Relaxed structures from a DFT study of an adlayer of C2H4 on Si-terminated IrSi(011) (axes b < a < c)

They can include metastable forms and reference structures, such as a clean host or a free molecule. Learned potentials proposed many of the starting structures, and made any amorphous part.

A slab (C16H32Ir48Si48), relaxed in rev-vdW-DF2 with the first 48 atoms held:
144
Lattice="13.176 0 0 -5.5698 11.9409 0 0 0 22.5" pbc="T T F"
Si 6.923 2.416 6
Si -0.296 2.818 6
Si 2.237 5.401 6
Si 8.194 5.803 6
Si -2.449 8.386 6
Si 3.507 8.788 6
Si 6.04 11.371 6
Si -1.179 11.774 6
Ir 0.398 0.6 6.788
Ir 4.62 2.107 6.788
Ir 8.888 3.585 6.788
Ir -0.066 5.092 6.788
Ir 4.201 6.571 6.788
Ir 8.423 8.078 6.788
Ir -0.485 9.556 6.788
Ir 3.737 11.063 6.788
Ir 6.696 0.194 7.05
Ir 10.963 1.672 7.05
Ir 2.009 3.179 7.05
Ir 6.277 4.657 7.05
Ir -2.677 6.164 7.05
Ir 1.59 7.643 7.05
Ir 5.812 9.15 7.05
Ir -3.096 10.628 7.05
Si 2.703 0.961 7.837
Si 8.66 1.364 7.837
Si 11.193 3.947 7.837
Si 3.973 4.349 7.837
Si 6.506 6.932 7.837
Si -0.713 7.334 7.837
Si 1.82 9.917 7.837
Si 7.777 10.319 7.837
Si 12.434 0.724 8.916
Si 5.215 1.126 8.916
Si 7.747 3.709 8.916
Si 0.528 4.111 8.916
Si 3.061 6.694 8.916
Si 9.018 7.096 8.916
Si -1.625 9.68 8.916
Si 4.331 10.082 8.916
Ir 10.131 0.415 9.704
Ir 1.222 1.894 9.704
Ir 5.444 3.401 9.704
Ir 9.712 4.879 9.704
Ir 0.758 6.386 9.704
Ir 5.025 7.864 9.704
Ir -3.929 9.371 9.704
Ir 0.339 10.849 9.704
Ir 7.509 1.493 9.934
Ir -1.379 2.959 9.934
Ir 2.823 4.479 9.934
Ir 7.11 5.944 9.934
Ir -1.864 7.464 9.934
Ir 2.424 8.929 9.934
Ir 6.626 10.449 9.934
Ir -2.263 11.915 9.934
Si 3.486 2.279 10.687
Si 9.523 2.63 10.687
Si -1.2 5.264 10.687
Si 4.837 5.615 10.687
Si 7.289 8.25 10.687
Si 0.15 8.601 10.687
Si 2.603 11.235 10.687
Si -4.536 11.586 10.687
Si 0.096 2.013 11.861
Si 6.029 2.431 11.861
Si 8.586 4.998 11.861
Si 1.342 5.416 11.861
Si 3.899 7.984 11.861
Si -3.344 8.401 11.861
Si -0.787 10.969 11.861
Si 5.145 11.386 11.861
Ir 6.713 0.235 12.61
Ir 10.994 1.705 12.61
Ir 2.026 3.221 12.61
Ir 6.307 4.691 12.61
Ir -2.66 6.206 12.61
Ir 1.621 7.676 12.61
Ir 5.83 9.191 12.61
Ir -3.066 10.661 12.61
Ir 4.074 1.246 12.657
Ir 8.339 2.727 12.657
Ir -0.612 4.232 12.657
Ir 3.652 5.712 12.657
Ir 7.878 7.217 12.657
Ir -1.034 8.697 12.657
Ir 3.191 10.202 12.657
Ir 7.455 11.683 12.657
Si 8.994 0.513 13.525
Si 1.791 0.905 13.525
Si 4.308 3.498 13.525
Si 10.28 3.89 13.525
Si -0.379 6.483 13.526
Si 5.594 6.875 13.525
Si 8.111 9.468 13.525
Si 0.907 9.86 13.526
C 6.197 0.124 14.746
C 11.111 1.191 14.746
C 1.512 3.11 14.746
C 6.424 4.176 14.746
C 10 6.095 14.746
C 1.738 7.161 14.746
C 5.315 9.08 14.746
C -2.949 10.147 14.746
H 11.82 0.348 14.829
H 5.134 0.411 14.829
H 7.135 3.334 14.828
H 0.448 3.398 14.828
H 2.447 6.318 14.829
H 8.937 6.381 14.829
H -2.239 9.305 14.829
H 4.251 9.368 14.828
C 9.722 0.761 15.256
H 6.782 0.876 15.296
C 1.707 1.669 15.255
H 11.545 2.038 15.296
C 5.036 3.745 15.255
H 2.099 3.861 15.295
C 10.199 4.655 15.255
H 6.857 5.025 15.295
C 0.349 6.732 15.256
H -2.591 6.847 15.295
C 5.511 7.639 15.255
H 2.172 8.008 15.296
C -4.337 9.716 15.255
H 5.902 9.831 15.294
C 0.826 10.625 15.256
H -2.516 10.996 15.295
H 2.678 1.548 15.762
H 9.203 1.592 15.762
H -2.005 4.536 15.762
H 4.516 4.573 15.763
H 6.482 7.518 15.762
H -0.17 7.562 15.763
H -4.857 10.545 15.762
H 1.798 10.506 15.762
H 0.909 1.32 15.929
H 5.057 2.874 15.928
H 9.403 4.305 15.931
H 0.368 5.862 15.931
H 4.713 7.29 15.929
H 8.859 8.846 15.929
H 0.03 10.276 15.931
H 4.172 11.832 15.93

A slab (C18H36Ir48Si48), relaxed in rev-vdW-DF2 with the first 48 atoms held:
150
Lattice="13.176 0 0 -5.5698 11.9409 0 0 0 22.5" pbc="T T F"
Si 6.923 2.416 6
Si -0.296 2.818 6
Si 2.237 5.401 6
Si 8.194 5.803 6
Si -2.449 8.386 6
Si 3.507 8.788 6
Si 6.04 11.371 6
Si -1.179 11.774 6
Ir 0.398 0.6 6.788
Ir 4.62 2.107 6.788
Ir 8.888 3.585 6.788
Ir -0.066 5.092 6.788
Ir 4.201 6.571 6.788
Ir 8.423 8.078 6.788
Ir -0.485 9.556 6.788
Ir 3.737 11.063 6.788
Ir 6.696 0.194 7.05
Ir 10.963 1.672 7.05
Ir 2.009 3.179 7.05
Ir 6.277 4.657 7.05
Ir -2.677 6.164 7.05
Ir 1.59 7.643 7.05
Ir 5.812 9.15 7.05
Ir -3.096 10.628 7.05
Si 2.703 0.961 7.837
Si 8.66 1.364 7.837
Si 11.193 3.947 7.837
Si 3.973 4.349 7.837
Si 6.506 6.932 7.837
Si -0.713 7.334 7.837
Si 1.82 9.917 7.837
Si 7.777 10.319 7.837
Si 12.434 0.724 8.916
Si 5.215 1.126 8.916
Si 7.747 3.709 8.916
Si 0.528 4.111 8.916
Si 3.061 6.694 8.916
Si 9.018 7.096 8.916
Si -1.625 9.68 8.916
Si 4.331 10.082 8.916
Ir 10.131 0.415 9.704
Ir 1.222 1.894 9.704
Ir 5.444 3.401 9.704
Ir 9.712 4.879 9.704
Ir 0.758 6.386 9.704
Ir 5.025 7.864 9.704
Ir -3.929 9.371 9.704
Ir 0.339 10.849 9.704
Ir 3.33 -0.001 9.926
Ir -1.359 2.977 9.931
Ir 2.83 4.487 9.891
Ir -1.849 7.493 9.93
Ir 2.446 8.952 9.925
Ir 6.641 10.475 9.932
Ir 7.529 1.544 9.954
Ir 7.094 5.937 10.004
Si -1.159 5.259 10.645
Si -4.55 11.608 10.649
Si 3.52 2.284 10.667
Si 9.511 2.647 10.695
Si 7.298 8.238 10.657
Si 0.146 8.61 10.652
Si 2.613 11.238 10.657
Si 4.776 5.584 10.854
Si 3.816 7.811 11.848
Si -3.41 8.273 11.831
Si 5.056 11.232 11.842
Si 0.025 1.873 11.862
Si 5.946 2.357 11.91
Si 8.451 4.853 11.913
Si 1.356 5.282 11.905
Si -0.874 10.819 11.855
Ir -2.618 5.997 12.342
Ir 6.756 0.034 12.39
Ir 10.802 1.646 12.403
Ir 2.105 3.044 12.398
Ir 1.419 7.629 12.373
Ir 5.886 9.016 12.399
Ir -3.255 10.626 12.363
Ir -0.6 3.993 12.646
Ir 4.089 0.992 12.668
Ir 7.932 7.042 12.666
Ir -1.236 8.598 12.685
Ir 3.195 9.939 12.653
Ir 7.245 11.604 12.675
Ir 8.162 2.595 12.755
Ir 6.149 4.675 12.793
Ir 3.531 5.732 13.047
Si 8.936 0.416 13.467
Si 1.82 0.823 13.478
Si 10.301 3.819 13.457
Si -0.463 6.429 13.458
Si 8.054 9.489 13.462
Si 0.924 9.787 13.477
Si 4.182 3.439 13.612
Si 5.639 6.975 13.618
H -3.319 7.365 14.585
C 4.686 1.144 14.738
C 8.768 7.444 14.673
C 3.762 10.164 14.746
C 12.836 0.306 14.758
H 5.778 1.025 14.803
H 12.154 1.164 14.833
C -0.209 4.215 14.766
C -1.193 9.242 14.774
H 4.81 9.85 14.835
C 8.474 2.822 14.92
H 0.82 3.876 14.903
H 1.819 7.055 14.873
H -1.888 10.087 14.853
C 6.426 5.086 14.956
C 2.834 6.68 14.96
H 7.507 5.027 15.057
H 4.212 0.284 15.238
C 1.072 0.679 15.212
C 9.65 3.743 15.23
C 3.052 5.321 15.242
C -0.427 5.666 15.205
C 8.38 8.828 15.19
C 0.216 9.635 15.223
C 3.568 11.605 15.197
H 8.674 1.835 15.342
C 4.251 2.498 15.269
H 7.511 3.155 15.306
H -0.862 3.494 15.278
H 8.42 6.608 15.289
H 3.557 7.436 15.264
H -1.608 8.385 15.328
H 3.127 9.452 15.292
H 6.827 11.398 15.306
H 2.194 4.669 15.377
C 5.93 6.465 15.407
H 5.957 4.268 15.508
H 3.213 2.471 15.64
H 9.356 4.739 15.593
H -1.431 5.808 15.641
H -3.998 11.795 15.747
H 9.966 0.059 15.807
H 1.109 1.581 15.841
H 3.932 5.012 15.799
H 0.725 8.82 15.763
H 7.445 8.834 15.772
H -4.006 9.33 15.768
H 0.251 10.545 15.841
H 2.624 11.738 15.753
H 0.314 6.036 15.93
H 6.701 7.042 15.923
H 10.354 3.311 15.96
H 4.884 2.877 16.088
H 5.061 6.433 16.068

A slab (C18H36Ir48Si48), relaxed in rev-vdW-DF2 with the first 48 atoms held:
150
Lattice="13.176 0 0 -5.5698 11.9409 0 0 0 22.5" pbc="T T F"
Si 6.923 2.416 6
Si -0.296 2.818 6
Si 2.237 5.401 6
Si 8.194 5.803 6
Si -2.449 8.386 6
Si 3.507 8.788 6
Si 6.04 11.371 6
Si -1.179 11.774 6
Ir 0.398 0.6 6.788
Ir 4.62 2.107 6.788
Ir 8.888 3.585 6.788
Ir -0.066 5.092 6.788
Ir 4.201 6.571 6.788
Ir 8.423 8.078 6.788
Ir -0.485 9.556 6.788
Ir 3.737 11.063 6.788
Ir 6.696 0.194 7.05
Ir 10.963 1.672 7.05
Ir 2.009 3.179 7.05
Ir 6.277 4.657 7.05
Ir -2.677 6.164 7.05
Ir 1.59 7.643 7.05
Ir 5.812 9.15 7.05
Ir -3.096 10.628 7.05
Si 2.703 0.961 7.837
Si 8.66 1.364 7.837
Si 11.193 3.947 7.837
Si 3.973 4.349 7.837
Si 6.506 6.932 7.837
Si -0.713 7.334 7.837
Si 1.82 9.917 7.837
Si 7.777 10.319 7.837
Si 12.434 0.724 8.916
Si 5.215 1.126 8.916
Si 7.747 3.709 8.916
Si 0.528 4.111 8.916
Si 3.061 6.694 8.916
Si 9.018 7.096 8.916
Si -1.625 9.68 8.916
Si 4.331 10.082 8.916
Ir 10.131 0.415 9.704
Ir 1.222 1.894 9.704
Ir 5.444 3.401 9.704
Ir 9.712 4.879 9.704
Ir 0.758 6.386 9.704
Ir 5.025 7.864 9.704
Ir -3.929 9.371 9.704
Ir 0.339 10.849 9.704
Ir -1.375 2.946 9.858
Ir 7.145 5.978 9.95
Ir -1.879 7.444 9.918
Ir 6.609 10.438 9.854
Ir 3.321 0.011 10.013
Ir 7.51 1.498 9.992
Ir 2.838 4.512 9.992
Ir 2.43 8.945 9.987
Si 3.477 2.301 10.707
Si 9.522 2.647 10.656
Si -1.207 5.239 10.678
Si 4.845 5.639 10.667
Si 7.308 8.261 10.658
Si 0.145 8.58 10.67
Si 2.604 11.238 10.713
Si -4.549 11.564 10.66
Si 0.043 1.927 11.828
Si 5.105 11.284 11.841
Si 5.968 2.305 11.855
Si 8.521 4.866 11.874
Si 1.299 5.344 11.856
Si 3.813 7.88 11.875
Si -3.407 8.292 11.887
Si -0.853 10.888 11.853
Ir 10.89 1.688 12.357
Ir 6.142 4.636 12.383
Ir 5.872 9.033 12.375
Ir 1.97 3.115 12.584
Ir -0.619 4.145 12.627
Ir -2.677 6.073 12.608
Ir -1.102 8.631 12.598
Ir -3.147 10.579 12.608
Ir 7.36 11.611 12.586
Ir 6.664 0.086 12.658
Ir 4.053 1.13 12.727
Ir 8.176 2.607 12.681
Ir 3.523 5.622 12.706
Ir 7.83 7.016 12.689
Ir 1.523 7.617 12.66
Ir 3.219 10.051 12.691
Si 9.032 0.518 13.485
Si 1.694 0.807 13.502
Si 4.279 3.484 13.514
Si 10.319 3.761 13.5
Si -0.386 6.401 13.508
Si 5.542 6.813 13.486
Si 7.988 9.41 13.501
Si 0.858 9.784 13.524
H 0.125 3.195 14.633
C 5.881 0.105 14.704
C 4.966 1.266 14.712
C 1.211 2.96 14.652
C -2.53 6.516 14.749
H 5.082 10.099 14.679
C 4.016 10.356 14.721
C 8.209 3.094 14.809
H -2.811 7.569 14.84
C 1.728 7.85 14.838
C -3.089 10.233 14.765
H 5.554 2.172 14.905
H 7.531 3.946 14.938
C 3.451 5.402 14.912
C 7.612 6.806 14.875
H -2.379 9.41 14.928
H 7.871 5.747 14.982
H 2.808 7.926 14.985
H -0.264 11.152 14.985
H 2.371 5.315 15.056
C 1.392 1.539 15.21
C 9.636 3.429 15.243
C -4.501 9.845 15.226
C 3.823 11.786 15.212
H 7.778 2.232 15.343
H 1.686 3.732 15.262
C 4.188 4.125 15.294
H 9.909 5.916 15.281
C -1.099 6.304 15.258
C 6.159 7.045 15.268
C 1.012 9.127 15.284
H 3.496 9.599 15.318
H -2.684 11.111 15.29
H 6.729 0.202 15.396
H 4.151 1.202 15.448
H 3.8 6.291 15.443
H 1.375 6.96 15.368
H 8.335 7.409 15.421
H 10.168 2.537 15.61
H 5.975 8.075 15.612
H 8.11 10.734 15.554
H 10.285 0.274 15.689
H 5.196 4.314 15.692
H -0.952 5.297 15.681
H 0.023 8.926 15.724
H 0.513 1.165 15.755
H 2.268 1.471 15.872
H 2.971 11.887 15.9
H 3.646 3.501 16.023
H 9.705 4.206 16.019
H 5.808 6.342 16.039
H -0.793 7.052 16.003
H 1.587 9.732 16.003
H 8.656 9.119 16.053

A slab (C18H36Ir48Si48), relaxed in rev-vdW-DF2 with the first 48 atoms held:
150
Lattice="13.176 0 0 -5.5698 11.9409 0 0 0 22.5" pbc="T T F"
Si 6.923 2.416 6
Si -0.296 2.818 6
Si 2.237 5.401 6
Si 8.194 5.803 6
Si -2.449 8.386 6
Si 3.507 8.788 6
Si 6.04 11.371 6
Si -1.179 11.774 6
Ir 0.398 0.6 6.788
Ir 4.62 2.107 6.788
Ir 8.888 3.585 6.788
Ir -0.066 5.092 6.788
Ir 4.201 6.571 6.788
Ir 8.423 8.078 6.788
Ir -0.485 9.556 6.788
Ir 3.737 11.063 6.788
Ir 6.696 0.194 7.05
Ir 10.963 1.672 7.05
Ir 2.009 3.179 7.05
Ir 6.277 4.657 7.05
Ir -2.677 6.164 7.05
Ir 1.59 7.643 7.05
Ir 5.812 9.15 7.05
Ir -3.096 10.628 7.05
Si 2.703 0.961 7.837
Si 8.66 1.364 7.837
Si 11.193 3.947 7.837
Si 3.973 4.349 7.837
Si 6.506 6.932 7.837
Si -0.713 7.334 7.837
Si 1.82 9.917 7.837
Si 7.777 10.319 7.837
Si 12.434 0.724 8.916
Si 5.215 1.126 8.916
Si 7.747 3.709 8.916
Si 0.528 4.111 8.916
Si 3.061 6.694 8.916
Si 9.018 7.096 8.916
Si -1.625 9.68 8.916
Si 4.331 10.082 8.916
Ir 10.131 0.415 9.704
Ir 1.222 1.894 9.704
Ir 5.444 3.401 9.704
Ir 9.712 4.879 9.704
Ir 0.758 6.386 9.704
Ir 5.025 7.864 9.704
Ir -3.929 9.371 9.704
Ir 0.339 10.849 9.704
Ir -1.371 2.946 9.856
Ir 7.14 5.971 9.946
Ir -1.877 7.45 9.915
Ir 6.607 10.439 9.851
Ir 3.32 0.004 10.005
Ir 7.511 1.505 9.989
Ir 2.84 4.512 9.994
Ir 2.428 8.943 9.993
Si 9.525 2.646 10.649
Si 7.309 8.259 10.642
Si 3.478 2.301 10.707
Si -1.199 5.246 10.665
Si 4.839 5.639 10.677
Si 0.144 8.582 10.683
Si 2.601 11.242 10.712
Si -4.544 11.556 10.665
Si 0.054 1.928 11.826
Si 5.091 11.281 11.835
Si 5.953 2.296 11.879
Si 8.529 4.869 11.867
Si 1.324 5.374 11.869
Si 3.791 7.867 11.889
Si -3.417 8.303 11.889
Si -0.855 10.891 11.872
Ir 10.904 1.692 12.347
Ir 5.849 9.024 12.344
Ir 6.151 4.62 12.377
Ir 1.973 3.117 12.588
Ir -0.598 4.159 12.609
Ir -2.667 6.09 12.582
Ir -1.107 8.643 12.608
Ir 7.344 11.614 12.572
Ir 6.68 0.137 12.682
Ir 3.999 1.065 12.732
Ir 8.212 2.632 12.677
Ir 3.541 5.595 12.74
Ir 7.815 7.004 12.667
Ir 1.522 7.647 12.708
Ir 3.204 10.059 12.697
Ir -3.189 10.553 12.654
Si 9.049 0.525 13.475
Si 1.675 0.804 13.509
Si 4.293 3.416 13.532
Si 10.358 3.784 13.468
Si -0.377 6.405 13.509
Si 5.538 6.811 13.489
Si 7.935 9.39 13.479
Si 0.831 9.839 13.559
H 0.107 3.203 14.626
C 6.134 0.643 14.717
C 1.191 2.963 14.653
C -2.526 6.549 14.72
H 5.059 10.083 14.691
C 4 10.368 14.73
C 4.656 0.607 14.752
C 8.355 3.121 14.826
H -2.783 7.609 14.8
C -3.268 10.234 14.826
H 6.487 1.659 14.898
C 3.492 5.333 14.944
H 7.869 5.725 14.949
C 7.622 6.786 14.85
C 1.699 7.903 14.887
H -1.278 11.531 14.928
H 7.647 3.943 14.985
H 2.778 7.974 15.049
H -2.532 9.449 15.048
H 2.413 5.264 15.108
C 1.364 1.542 15.211
C 9.778 3.484 15.234
H 9.893 5.97 15.246
C -1.108 6.309 15.249
C 8.491 9.818 15.233
C 3.84 11.808 15.205
H 1.665 3.734 15.265
C 4.226 4.039 15.323
C 6.177 7.035 15.263
C 0.971 9.187 15.33
H 3.461 9.634 15.337
H 7.996 2.242 15.371
H 1.337 7.012 15.411
H 8.358 7.378 15.389
H -2.949 11.139 15.353
H 1.037 11.894 15.432
H 4.219 1.3 15.486
H 3.859 6.218 15.47
H 7.898 10.698 15.537
H 10.326 2.606 15.61
H 6.005 8.065 15.614
H 10.315 0.283 15.67
H 5.234 4.221 15.724
H -0.985 5.299 15.671
H 0.484 1.169 15.754
H -0.018 8.983 15.765
H 2.244 1.466 15.867
H 2.991 11.939 15.891
H 3.672 3.421 16.047
H 9.853 4.283 15.984
H 5.831 6.331 16.035
H -0.799 7.05 16
H 8.449 9.087 16.053
H 1.546 9.786 16.054

A slab (C20H40Ir48Si48), relaxed in rev-vdW-DF2 with the first 48 atoms held:
156
Lattice="13.176 0 0 -5.5698 11.9409 0 0 0 22.5" pbc="T T F"
Si 6.923 2.416 6
Si -0.296 2.818 6
Si 2.237 5.401 6
Si 8.194 5.803 6
Si -2.449 8.386 6
Si 3.507 8.788 6
Si 6.04 11.371 6
Si -1.179 11.774 6
Ir 0.398 0.6 6.788
Ir 4.62 2.107 6.788
Ir 8.888 3.585 6.788
Ir -0.066 5.092 6.788
Ir 4.201 6.571 6.788
Ir 8.423 8.078 6.788
Ir -0.485 9.556 6.788
Ir 3.737 11.063 6.788
Ir 6.696 0.194 7.05
Ir 10.963 1.672 7.05
Ir 2.009 3.179 7.05
Ir 6.277 4.657 7.05
Ir -2.677 6.164 7.05
Ir 1.59 7.643 7.05
Ir 5.812 9.15 7.05
Ir -3.096 10.628 7.05
Si 2.703 0.961 7.837
Si 8.66 1.364 7.837
Si 11.193 3.947 7.837
Si 3.973 4.349 7.837
Si 6.506 6.932 7.837
Si -0.713 7.334 7.837
Si 1.82 9.917 7.837
Si 7.777 10.319 7.837
Si 12.434 0.724 8.916
Si 5.215 1.126 8.916
Si 7.747 3.709 8.916
Si 0.528 4.111 8.916
Si 3.061 6.694 8.916
Si 9.018 7.096 8.916
Si -1.625 9.68 8.916
Si 4.331 10.082 8.916
Ir 10.131 0.415 9.704
Ir 1.222 1.894 9.704
Ir 5.444 3.401 9.704
Ir 9.712 4.879 9.704
Ir 0.758 6.386 9.704
Ir 5.025 7.864 9.704
Ir -3.929 9.371 9.704
Ir 0.339 10.849 9.704
Ir 11.784 2.929 9.903
Ir 7.139 5.97 9.935
Ir -1.884 7.446 9.895
Ir 6.646 10.479 9.939
Ir 3.321 0.001 10.004
Ir 7.511 1.495 9.992
Ir 2.835 4.51 9.982
Ir 2.42 8.927 9.971
Si -1.218 5.248 10.644
Si 4.844 5.632 10.647
Si 3.488 2.297 10.678
Si 9.521 2.631 10.693
Si 7.306 8.256 10.651
Si 0.135 8.577 10.657
Si 2.593 11.23 10.688
Si -4.517 11.576 10.685
Si 0.01 1.873 11.819
Si 5.974 2.289 11.843
Si 1.267 5.311 11.841
Si -0.89 10.862 11.843
Si 5.046 11.23 11.821
Si 8.497 4.84 11.855
Si 3.781 7.845 11.866
Si -3.442 8.298 11.871
Ir 6.133 4.617 12.355
Ir 5.833 8.978 12.364
Ir 1.953 3.094 12.526
Ir -2.696 6.083 12.549
Ir 6.628 0.052 12.624
Ir 10.898 1.59 12.564
Ir -0.67 4.104 12.573
Ir 1.479 7.569 12.642
Ir -1.133 8.609 12.571
Ir 3.145 9.986 12.647
Ir -3.172 10.581 12.63
Ir 4.045 1.129 12.691
Ir 8.178 2.567 12.699
Ir 3.504 5.593 12.671
Ir 7.805 6.984 12.665
Ir 7.275 11.517 12.66
Si 8.921 0.414 13.521
Si 1.723 0.817 13.498
Si 4.28 3.465 13.485
Si 10.242 3.825 13.491
Si -0.421 6.35 13.467
Si 5.52 6.788 13.472
Si 7.992 9.329 13.532
Si 0.817 9.744 13.51
C 11.571 1.357 14.618
C 1.368 3.063 14.616
C 12.244 0.037 14.672
C 5.793 0.051 14.651
C 4.969 1.275 14.667
H 0.3 3.341 14.654
C -2.526 6.61 14.669
H -2.68 7.691 14.722
H 4.867 9.909 14.71
C 3.801 10.161 14.708
H 5.63 2.14 14.822
C 8.173 3.037 14.833
C 7.564 6.689 14.843
C 1.618 7.771 14.822
C -3.082 10.255 14.786
H -0.928 2.176 14.863
C 3.492 5.435 14.875
H 7.745 5.614 14.913
H -2.225 9.587 14.945
H -0.426 11.134 14.883
H 5.984 11.165 14.903
H 7.337 3.734 14.97
H 2.414 5.378 15.038
H 2.692 7.821 14.998
C 1.587 1.665 15.194
C 9.505 3.661 15.246
H 1.884 3.837 15.179
H 9.844 6.12 15.205
C -1.139 6.258 15.212
C 3.537 11.561 15.244
H 10.711 1.425 15.28
C 4.216 4.148 15.256
H 1.242 6.883 15.339
C 6.135 7.007 15.255
C 0.908 9.056 15.265
H 3.289 9.378 15.27
C -4.391 9.607 15.254
H -2.856 11.19 15.319
H 6.605 0.076 15.386
H 4.194 1.276 15.443
H 7.943 2.112 15.383
H 3.857 6.321 15.399
H 8.319 7.23 15.404
H 7.506 11.931 15.372
H 5.243 4.332 15.605
H -1.094 5.228 15.601
H 6.007 8.053 15.575
H 2.557 1.612 15.705
H -0.103 8.861 15.655
H 9.374 4.6 15.797
H 2.585 11.598 15.788
H 0.832 1.377 15.936
H 10.105 3.01 15.893
H 8.97 8.726 15.881
H 8.169 10.288 15.857
H 4.305 11.92 15.939
H 3.699 3.56 16.03
H 5.765 6.343 16.049
H -0.791 6.95 15.992
H 1.457 9.626 16.031

A slab (C20H40Ir48Si48), relaxed in rev-vdW-DF2 with the first 48 atoms held:
156
Lattice="13.176 0 0 -5.5698 11.9409 0 0 0 22.5" pbc="T T F"
Si 6.923 2.416 6
Si -0.296 2.818 6
Si 2.237 5.401 6
Si 8.194 5.803 6
Si -2.449 8.386 6
Si 3.507 8.788 6
Si 6.04 11.371 6
Si -1.179 11.774 6
Ir 0.398 0.6 6.788
Ir 4.62 2.107 6.788
Ir 8.888 3.585 6.788
Ir -0.066 5.092 6.788
Ir 4.201 6.571 6.788
Ir 8.423 8.078 6.788
Ir -0.485 9.556 6.788
Ir 3.737 11.063 6.788
Ir 6.696 0.194 7.05
Ir 10.963 1.672 7.05
Ir 2.009 3.179 7.05
Ir 6.277 4.657 7.05
Ir -2.677 6.164 7.05
Ir 1.59 7.643 7.05
Ir 5.812 9.15 7.05
Ir -3.096 10.628 7.05
Si 2.703 0.961 7.837
Si 8.66 1.364 7.837
Si 11.193 3.947 7.837
Si 3.973 4.349 7.837
Si 6.506 6.932 7.837
Si -0.713 7.334 7.837
Si 1.82 9.917 7.837
Si 7.777 10.319 7.837
Si 12.434 0.724 8.916
Si 5.215 1.126 8.916
Si 7.747 3.709 8.916
Si 0.528 4.111 8.916
Si 3.061 6.694 8.916
Si 9.018 7.096 8.916
Si -1.625 9.68 8.916
Si 4.331 10.082 8.916
Ir 10.131 0.415 9.704
Ir 1.222 1.894 9.704
Ir 5.444 3.401 9.704
Ir 9.712 4.879 9.704
Ir 0.758 6.386 9.704
Ir 5.025 7.864 9.704
Ir -3.929 9.371 9.704
Ir 0.339 10.849 9.704
Ir 11.786 2.929 9.9
Ir 7.134 5.963 9.928
Ir -1.883 7.45 9.891
Ir 6.645 10.478 9.937
Ir 7.509 1.5 9.989
Ir 2.835 4.509 9.983
Ir 2.418 8.926 9.976
Ir -2.247 11.938 9.998
Si -1.212 5.251 10.634
Si 7.308 8.252 10.636
Si 3.491 2.296 10.68
Si 9.524 2.629 10.683
Si 4.84 5.631 10.65
Si 0.132 8.581 10.664
Si 2.586 11.234 10.69
Si -4.513 11.568 10.69
Si 0.015 1.872 11.813
Si 8.505 4.838 11.849
Si 1.284 5.329 11.846
Si 5.036 11.225 11.812
Si 5.964 2.278 11.874
Si 3.76 7.836 11.873
Si -3.454 8.301 11.87
Si -0.887 10.867 11.869
Ir 6.139 4.601 12.344
Ir 5.816 8.971 12.336
Ir 1.956 3.092 12.526
Ir -2.686 6.097 12.524
Ir 10.909 1.592 12.552
Ir -0.654 4.111 12.56
Ir 7.789 6.966 12.645
Ir -1.139 8.616 12.575
Ir -3.209 10.556 12.65
Ir 6.641 0.093 12.663
Ir 4.002 1.074 12.703
Ir 8.212 2.586 12.692
Ir 3.515 5.572 12.688
Ir 1.475 7.587 12.672
Ir 3.133 9.991 12.652
Ir 7.261 11.511 12.651
Si 8.948 0.415 13.508
Si 1.698 0.814 13.495
Si 4.291 3.416 13.491
Si 10.275 3.844 13.464
Si -0.413 6.347 13.467
Si 5.511 6.788 13.468
Si 7.949 9.302 13.512
Si 0.794 9.782 13.532
C 11.574 1.359 14.608
C 1.365 3.063 14.616
C -2.51 6.662 14.636
C 12.235 0.033 14.664
C 6.098 0.521 14.72
C 4.634 0.729 14.748
H 0.301 3.355 14.653
H -2.623 7.752 14.674
H 4.843 9.899 14.719
C 3.782 10.169 14.717
H -0.915 2.172 14.848
C 8.311 3.02 14.849
C 7.548 6.628 14.817
C 1.593 7.801 14.85
C -3.235 10.265 14.821
C 3.52 5.388 14.887
H 7.689 5.545 14.872
H 5.967 11.165 14.887
H 6.627 1.428 15.008
H 7.415 3.623 15.048
H 2.667 7.85 15.037
H -2.327 9.691 15.049
H -1.462 11.754 15.028
H 2.443 5.338 15.063
C 1.571 1.662 15.19
C 9.603 3.73 15.233
H 1.889 3.828 15.184
H 9.836 6.211 15.169
C -1.145 6.267 15.204
C 6.137 6.992 15.246
C 3.54 11.578 15.238
H 10.715 1.442 15.272
C 4.249 4.095 15.27
C 0.872 9.089 15.295
H 3.256 9.402 15.287
C 8.667 9.534 15.255
H -3.15 11.228 15.338
H 4.35 1.541 15.427
H 8.22 2.067 15.384
H 3.89 6.273 15.409
H 1.214 6.912 15.363
H 8.324 7.134 15.381
H 0.826 11.642 15.384
H 7.496 11.913 15.367
H 5.277 4.28 15.616
H -1.138 5.236 15.589
H 6.048 8.044 15.562
H 2.545 1.591 15.688
H 9.423 4.692 15.724
H -0.141 8.889 15.676
H 8.897 8.631 15.829
H 2.58 11.651 15.761
H 0.814 1.384 15.933
H 10.238 3.144 15.909
H 8.017 10.152 15.889
H 4.31 11.926 15.937
H 5.756 6.345 16.049
H -0.791 6.947 15.991
H 3.728 3.517 16.051
H 1.42 9.647 16.07
